Relaxed structures: P4/mmm NbIr(101) on P-6m2 WC(10-10)

3 cells of NbIr(101) on 5 of WC(10-10), with [010] along [0001]; the film is strained by +0.9% and −0.7% in the plane and −0.1% along its normal. The learned potential PET-MAD placed the film on the substrate, for up to three pairs of terminations. DFT then relaxed up to 6 Å on each side of the interface, with the rest of the substrate held and the rest of the film rigid, and the same atoms of each slab alone.

The interface (25 C, 18 Ir, 18 Nb and 25 W atoms), relaxed in r2SCAN+rVV10:
86
Lattice="2.8329 0 0 0 14.5245 0 0 0 38.4" pbc="T T F"
W 2.83 0 7.113
W 2.83 2.905 7.113
W 2.83 5.809 7.113
W 2.83 8.714 7.113
W 2.83 11.619 7.113
C 1.413 1.452 7.84
C 1.413 4.357 7.84
C 1.413 7.262 7.84
C 1.413 10.167 7.84
C 1.413 13.072 7.84
W 2.831 1.452 9.544
W 2.831 4.357 9.544
W 2.831 7.262 9.544
W 2.831 10.167 9.544
W 2.831 13.072 9.544
C 1.411 0 10.4
C 1.411 2.905 10.4
C 1.411 5.81 10.4
C 1.411 8.715 10.4
C 1.411 11.62 10.4
W 0 0 12.075
W 0 2.905 12.075
W 0 5.81 12.075
W 0 8.715 12.075
W 0 11.62 12.075
C 1.416 1.452 12.913
C 1.416 4.357 12.913
C 1.416 7.262 12.913
C 1.416 10.167 12.913
C 1.416 13.072 12.913
W 0 1.466 14.6
W 0 4.346 14.576
W 0 7.274 14.58
W 0 10.158 14.609
W 0 13.071 14.583
C 1.417 0.018 15.416
C 1.416 5.81 15.357
C 1.417 11.608 15.426
C 1.417 2.908 15.455
C 1.416 8.711 15.473
W 0 5.797 17.003
W 0 0.015 17.091
W 0 2.926 17.149
W 0 11.648 17.11
W 0 8.681 17.171
C 1.417 13.099 17.717
C 1.416 7.149 17.91
C 1.417 1.465 18.024
C 1.417 4.428 17.952
C 1.417 10.176 17.961
Ir 1.417 3.099 19.683
Nb 0.001 5.528 19.651
Nb 0 10.354 19.725
Ir 1.417 12.847 19.698
Nb 0 0.76 19.803
Ir 1.417 7.979 19.776
Ir 1.417 4.854 21.944
Nb 0.001 2.433 22.004
Nb 0 7.281 22.046
Ir 1.417 9.717 22.021
Nb 0.001 12.12 22.008
Ir 1.417 14.517 22.043
Ir 1.417 1.718 24.307
Nb 0.001 4.139 24.307
Ir 1.417 6.559 24.307
Nb 0.001 8.98 24.307
Ir 1.417 11.401 24.307
Nb 0.001 13.822 24.307
Nb 0.001 1.009 26.599
Ir 1.417 3.43 26.599
Nb 0.001 5.851 26.599
Ir 1.417 8.271 26.599
Nb 0.001 10.692 26.599
Ir 1.417 13.113 26.599
Nb 0.002 2.726 28.83
Nb 0.002 7.568 28.83
Nb 0.002 12.409 28.83
Ir 1.418 0.265 29.026
Ir 1.418 5.107 29.026
Ir 1.418 9.948 29.026
Ir 1.421 2.807 31.08
Ir 1.421 7.648 31.08
Ir 1.421 12.49 31.08
Nb 0.001 0.379 31.254
Nb 0.001 5.221 31.254
Nb 0.001 10.062 31.254

The strained slab of P4/mmm NbIr(101) alone (18 Ir and 18 Nb atoms), relaxed in r2SCAN+rVV10:
36
Lattice="2.8329 0 0 0 14.5245 0 0 0 25.6" pbc="T T F"
Nb 0.009 4.5 6.978
Nb 0.009 9.342 6.978
Nb 0.009 14.183 6.978
Ir 1.426 2.057 7.199
Ir 1.426 6.899 7.199
Ir 1.426 11.74 7.199
Ir 1.425 4.678 9.243
Ir 1.425 9.519 9.243
Ir 1.425 14.361 9.243
Nb 0.009 2.237 9.423
Nb 0.009 7.079 9.423
Nb 0.009 11.921 9.423
Ir 1.426 1.516 11.652
Nb 0.009 3.937 11.652
Ir 1.426 6.358 11.652
Nb 0.009 8.779 11.652
Ir 1.426 11.199 11.652
Nb 0.009 13.62 11.652
Nb 0.009 0.808 13.944
Ir 1.426 3.228 13.944
Nb 0.009 5.649 13.944
Ir 1.426 8.07 13.944
Nb 0.009 10.491 13.944
Ir 1.426 12.912 13.944
Nb 0.011 2.525 16.175
Nb 0.011 7.366 16.175
Nb 0.011 12.208 16.175
Ir 1.427 0.064 16.37
Ir 1.427 4.905 16.37
Ir 1.427 9.747 16.37
Ir 1.43 2.605 18.425
Ir 1.43 7.447 18.425
Ir 1.43 12.288 18.425
Nb 0.01 0.178 18.599
Nb 0.01 5.019 18.599
Nb 0.01 9.861 18.599
